Relaxed surfaces of TeZn3La4Se2S2O4 (I-4m2)

Miller indices refer to the conventional cell with roughly a = 4.0 Å, c = 40.5 Å. A slab's termination, or an adsorbate's site, needn't be the most stable one. Unless it was free, the lattice is the bulk crystal's, which may come from another functional.

A (001) slab (8 La, 8 O, 4 S, 4 Se, 2 Te and 6 Zn atoms), relaxed in r2SCAN:
32
Lattice="5.7072 0 0 0 5.7072 0 0 0 36.4129" pbc="T T F"
Zn 1.427 1.427 9.184
Se 3.018 3.018 9.183
Se 5.542 5.543 9.183
Zn 4.28 1.427 10.602
Zn 1.427 4.28 10.601
S 2.82 0.034 11.966
S 0.034 2.82 11.966
La 0.003 0.003 13.617
La 2.85 2.851 13.617
O 4.28 1.427 14.846
O 1.427 4.28 14.847
O 1.427 1.427 14.88
O 4.28 4.28 14.866
La 5.706 2.855 16.098
La 2.855 5.706 16.098
Te 0 0 18.206
Te 2.854 2.854 18.206
La 2.855 0.001 20.315
La 5.706 2.852 20.315
O 4.28 1.427 21.546
O 1.427 4.28 21.533
O 1.427 1.427 21.566
O 4.28 4.28 21.567
La 2.85 2.857 22.796
La 0.003 5.704 22.796
S 0.034 2.887 24.447
S 2.82 5.673 24.447
Zn 1.427 1.427 25.812
Zn 4.28 4.28 25.811
Se 5.542 0.165 27.229
Se 3.018 2.689 27.229
Zn 1.427 4.28 27.229

A (001) slab (4 La, 4 O, 2 S, 2 Se, 1 Te and 3 Zn atoms), relaxed in r2SCAN with the first 7 atoms held:
16
Lattice="4.0356 0 0 0 4.0356 0 0 0 34.3039" pbc="T T F"
Zn 2.018 0 13.31
Se 2.018 2.018 14.699
Zn 0 2.018 16.097
Se 0 0 17.496
Zn 2.018 0 18.885
S 2.018 2.018 20.23
La 0 0 21.894
La 0 0 7.914
O 2.018 0 9.096
O 0 2.018 9.061
La 2.018 2.018 10.395
S 0 0 11.919
O 2.018 0 23.081
O 0 2.018 23.11
La 2.018 2.018 24.374
Te 0 0 26.501

A (1 1 18) slab (24 La, 24 O, 12 S, 12 Se, 6 Te and 18 Zn atoms), relaxed in r2SCAN:
96
Lattice="5.7072 0 0 0 33.0316 0 0 0 25.6548" pbc="T T F"
S 5.317 16.694 7.864
Se 5.477 20.786 7.964
Te 0.109 6.594 8.116
La 0.011 10.204 8.065
O 4.328 12.017 8.204
O 1.304 12.05 8.252
Zn 0.657 18.585 8.443
O 1.548 1.008 8.507
O 4.582 1 8.506
Se 5.65 24.809 8.464
La 0.227 32.159 8.527
La 0.2 2.774 8.627
La 5.646 13.798 8.599
Zn 0.95 22.658 8.848
S 0.464 28.756 9.082
Zn 1.292 26.617 9.19
Zn 3.915 16.618 9.684
La 2.936 7.735 9.752
O 1.477 9.657 9.785
O 4.314 9.674 9.825
S 2.647 14.648 9.781
La 2.854 11.634 9.933
Se 2.602 18.65 9.911
Te 3.023 4.135 10.045
Zn 4.115 20.606 9.974
La 3.065 0.663 10.247
O 4.473 31.705 10.208
O 1.651 31.747 10.255
Se 2.808 22.657 10.374
La 3.036 29.739 10.374
Zn 4.361 24.61 10.547
S 2.986 26.576 10.813
S 5.606 12.538 11.401
La 0.144 5.583 11.542
O 4.387 7.426 11.631
O 1.544 7.455 11.654
La 0.083 9.357 11.677
Zn 1.292 14.534 11.706
Se 5.479 16.467 11.718
Te 0.187 1.95 11.886
Zn 1.244 18.432 11.947
Se 5.557 20.471 12.002
La 0.148 27.622 12.175
O 4.454 29.548 12.209
O 1.618 29.552 12.209
La 0.187 31.401 12.167
Zn 1.327 22.416 12.342
S 5.697 24.415 12.555
S 2.843 10.339 13.1
Zn 4.18 12.337 13.312
O 1.601 5.205 13.446
O 4.472 5.201 13.446
La 3.04 3.353 13.488
La 3.002 7.132 13.479
Se 2.703 14.283 13.653
Zn 4.097 16.321 13.708
Te 3.041 32.804 13.768
Se 2.626 18.287 13.937
Zn 4.146 20.22 13.949
La 2.936 25.397 13.977
O 1.533 27.327 14.024
O 4.397 27.299 14
La 2.998 29.171 14.112
S 2.752 22.215 14.254
S 0.132 8.178 14.842
Zn 1.508 10.144 15.108
La 0.182 5.015 15.28
Se 5.662 12.097 15.281
La 0.211 1.059 15.408
O 1.619 3.048 15.446
O 4.505 3.006 15.4
Te 0.169 30.619 15.609
Zn 1.261 14.148 15.681
Se 5.456 16.103 15.744
La 0.001 23.119 15.722
O 1.46 25.079 15.83
S 5.501 20.106 15.873
O 4.331 25.096 15.87
La 0.083 27.019 15.902
Zn 1.061 18.136 15.971
Zn 4.146 8.136 16.465
S 3.317 5.998 16.572
Zn 3.804 12.095 16.806
La 3.054 31.979 17.027
O 1.729 0.722 17.148
O 4.401 0.714 17.147
La 3.08 2.595 17.128
La 2.792 20.955 17.055
Se 2.797 9.944 17.191
Zn 3.511 16.168 17.212
O 4.158 22.704 17.403
O 1.474 22.737 17.451
Te 2.963 28.16 17.539
La 2.864 24.55 17.59
Se 2.624 13.968 17.691
S 2.463 18.06 17.791
